Relaxed surfaces of TiSi11N16 (Pm)

Miller indices refer to the conventional cell with roughly a = 15.4 Å, b = 2.9 Å, c = 7.7 Å, beta = 120.0°. A slab's termination, or an adsorbate's site, needn't be the most stable one. Unless it was free, the lattice is the bulk crystal's, which may come from another functional.

A (30-1) slab (48 N, 33 Si and 3 Ti atoms), relaxed in r2SCAN with the first 31 atoms held:
84
Lattice="2.9254 0 0 0 20.2158 0 0 0 29.0774" pbc="T T F"
N 1.463 7.508 11.629
N 1.463 10.108 12.399
N 0 17.051 12.417
N 1.463 3.456 12.614
Si 0 0.113 12.797
Si 1.463 8.498 13.026
N 1.463 19.391 12.983
Si 0 14.042 13.23
Si 1.463 17.656 13.155
N 0 12.315 13.405
Si 0 3.107 13.487
Si 1.463 11.389 13.568
N 0 1.441 13.898
N 0 8.166 13.91
N 1.463 14.636 13.949
N 1.463 17.263 14.848
N 0 4.036 14.989
N 1.463 10.649 15.147
Si 0 7.361 15.442
Si 1.463 15.618 15.372
N 1.463 6.409 15.566
Si 1.463 4.669 15.733
Ti 0 1.097 15.768
N 0 19.42 15.858
Si 0 10.309 16.042
Si 1.463 18.527 16.031
N 0 15.278 16.25
N 0 8.656 16.589
N 1.463 1.768 16.678
N 1.463 4.367 17.448
N 0 11.311 17.466
N 1.463 8.444 6.784
N 0 18.899 7.03
Si 1.463 17.93 7.206
Si 0 8.009 7.35
N 1.463 16.367 7.395
N 0 1.917 7.529
Si 0 0.189 7.975
N 1.463 4.468 8.027
Si 1.463 2.718 8.135
Si 0 5.202 8.706
N 0 6.882 8.668
Si 1.463 15.272 8.661
N 1.463 0.031 8.88
N 0 14.279 8.858
N 1.463 2.568 9.865
N 0 9.621 10.1
N 1.463 16.264 10.148
N 1.463 12.157 10.318
Si 0 13.165 10.254
Si 1.463 0.961 10.367
N 0 4.818 10.469
Ti 0 7.676 10.457
Si 1.463 10.414 10.67
Si 1.463 3.953 10.921
Si 0 16.011 11.026
N 0 0.628 11.182
N 0 14.338 11.553
N 1.463 17.89 17.614
Si 0 14.673 17.908
Si 1.463 2.763 18.083
Si 1.463 11.804 18.226
Si 0 8.326 18.347
N 1.463 13.703 18.292
Si 0 17.598 18.456
N 0 6.56 18.594
Si 1.463 5.598 18.701
N 0 2.497 18.975
N 1.463 8.989 19.003
N 0 15.987 19.005
N 1.463 11.66 19.902
N 0 18.592 19.893
N 1.463 4.542 20.144
Si 0 3.585 20.414
Si 1.463 13.252 20.373
Si 1.463 9.899 20.591
Si 1.463 18.622 20.826
N 0 13.991 20.937
Ti 0 16.013 20.945
N 0 9.724 21.334
Si 0 0.974 21.601
N 1.463 17.049 21.584
N 1.463 20.202 21.619
N 0 2.548 21.728

A (10-1) slab (32 N, 22 Si and 2 Ti atoms), relaxed in r2SCAN with the first 24 atoms held:
56
Lattice="2.9254 0 0 0 13.3515 0 0 0 29.986" pbc="T T F"
N 1.463 8.891 12.161
N 1.463 4.746 12.544
Ti 0 12.254 12.53
N 1.463 0.03 12.619
Si 1.463 1.733 12.784
Si 0 5.2 13.387
N 0 2.185 13.613
N 0 6.932 13.561
Si 1.463 7.886 13.586
N 0 11.084 14.021
Si 1.463 10.631 14.809
N 0 4.532 14.995
N 1.463 8.909 14.991
Si 0 2.817 15.224
N 1.463 2.288 16.025
N 1.463 11.475 16.327
Si 0 5.579 16.369
N 1.463 6.511 16.39
Si 1.463 8.229 16.578
Si 0 11.907 17.162
N 0 0.3 17.443
N 0 8.67 17.41
Si 1.463 1.277 17.451
N 0 4.581 17.789
N 0 4.389 7.29
Si 0 2.948 7.999
N 1.463 2.14 8.411
Si 0 5.456 8.526
N 1.463 6.483 8.595
N 1.463 11.313 8.695
Si 1.463 7.976 9.312
Si 0 11.734 9.366
N 0 0.187 9.838
Si 1.463 1.082 9.874
N 0 8.519 9.891
N 0 4.548 10.093
Si 1.463 4.036 10.942
N 1.463 2.319 11.147
N 0 11.088 11.059
Si 0 9.484 11.44
Si 1.463 4.025 18.539
N 0 11.223 18.743
N 1.463 2.321 18.814
Si 0 9.473 18.951
N 1.463 9.047 19.755
N 1.463 4.669 20.176
Ti 0 12.202 20.399
Si 1.463 1.817 20.512
N 1.463 0.082 20.585
Si 0 4.325 21.036
N 0 2.567 21.2
Si 1.463 9.567 21.453
N 0 10.579 21.524
N 0 5.631 22.254
Si 1.463 6.605 22.265
N 1.463 8.176 22.382

A (20-3) slab (80 N, 55 Si and 5 Ti atoms), relaxed in r2SCAN with the first 44 atoms held:
140
Lattice="2.9254 0 0 0 40.8394 0 0 0 26.4762" pbc="T T F"
Si 0 7.17 11.106
Si 1.463 19.249 11.072
Ti 0 27.618 11.084
Si 1.463 39.565 11.128
N 1.463 3.874 11.384
N 1.463 24.245 11.351
N 0 10.402 11.55
N 0 31.045 11.533
N 1.463 17.595 11.595
N 1.463 37.908 11.628
N 0 13.057 12.349
N 1.463 20.245 12.503
N 0 33.609 12.451
N 1.463 40.679 12.46
N 0 6.456 12.688
N 0 26.748 12.768
Si 0 11.439 12.946
Si 1.463 23.525 12.939
Si 1.463 3.147 12.974
Si 0 31.967 12.997
N 0 2.186 13.149
N 0 22.583 13.093
Si 0 0.42 13.2
Si 0 20.849 13.246
Si 1.463 17.33 13.302
Si 1.463 37.537 13.315
N 1.463 15.627 13.459
N 1.463 35.814 13.451
Si 1.463 6.134 13.571
Ti 0 14.502 13.583
Si 1.463 26.45 13.627
Si 0 34.894 13.605
N 1.463 11.13 13.851
N 1.463 31.598 13.884
N 0 17.929 14.032
N 0 38.126 14.049
N 1.463 4.48 14.094
N 1.463 24.793 14.128
N 0 40.781 14.848
N 1.463 7.13 15.003
N 0 20.494 14.95
N 1.463 27.563 14.96
N 0 34.18 15.187
N 0 13.632 15.267
N 1.463 22.236 7.205
Si 0 21.246 7.348
N 1.463 1.735 7.486
N 0 19.675 7.487
N 0 39.816 7.469
N 0 12.074 7.639
N 1.463 25.542 7.622
N 0 32.676 7.649
N 1.463 5.076 7.72
Ti 0 0.607 8.062
N 0 7.678 8.121
Si 1.463 23.778 8.107
N 0 28.163 8.12
Si 1.463 3.277 8.214
Si 0 26.37 8.191
Si 0 5.87 8.275
Si 1.463 11.929 8.345
Si 1.463 32.452 8.352
Si 1.463 8.49 8.644
Si 0 18.525 8.721
Si 1.463 29.006 8.703
Si 0 38.691 8.706
N 1.463 17.522 8.918
N 0 23.642 9.016
N 1.463 30.669 8.983
N 1.463 37.746 8.964
N 0 3.272 9.147
N 1.463 10.097 9.066
N 1.463 12.887 9.941
N 0 26.169 9.916
N 0 5.846 10.025
N 1.463 33.264 10.03
N 0 19.52 10.202
N 0 39.858 10.159
Si 1.463 16.386 10.33
N 0 15.364 10.438
Si 1.463 36.678 10.377
Si 0 24.564 10.515
N 0 35.711 10.472
Si 0 4.221 10.581
Si 0 13.551 10.588
N 1.463 28.776 10.552
N 1.463 8.111 10.718
Si 1.463 9.966 10.742
Si 1.463 30.628 10.692
Si 0 33.939 10.691
Si 1.463 30.854 15.438
Si 0 39.143 15.436
Si 1.463 10.477 15.483
Si 0 18.846 15.469
N 0 29.925 15.532
Si 0 28.202 15.638
Si 0 7.537 15.822
Si 1.463 4.18 15.88
N 0 9.502 15.879
Si 1.463 24.395 15.911
Si 1.463 33.761 16.018
N 1.463 2.439 16.145
Si 1.463 13.372 16.067
N 1.463 22.639 16.184
Ti 0 1.232 16.29
N 1.463 18.548 16.34
Si 0 21.638 16.256
N 1.463 38.865 16.302
N 0 4.918 16.485
N 1.463 11.753 16.613
N 0 25.06 16.616
N 1.463 32.12 16.597
N 0 27.887 17.292
N 0 7.501 17.501
N 1.463 14.328 17.539
N 1.463 34.665 17.524
N 0 20.501 17.66
N 0 40.703 17.73
Si 1.463 19.499 17.837
Si 0 9.115 17.865
Si 1.463 39.712 17.865
Si 0 26.201 18.008
Si 0 5.686 18.179
Si 1.463 11.667 18.346
Si 0 14.232 18.439
Si 1.463 31.95 18.353
Si 0 34.501 18.432
N 1.463 9.894 18.466
Ti 0 28.981 18.708
N 1.463 30.238 18.711
N 1.463 5.478 18.871
N 0 12.479 18.919
N 1.463 26.274 18.851
N 0 32.79 18.91
N 1.463 38.522 19.049
N 1.463 18.341 19.067
Si 1.463 16.77 19.191
Si 1.463 36.961 19.23
N 0 15.779 19.326
N 0 35.992 19.396
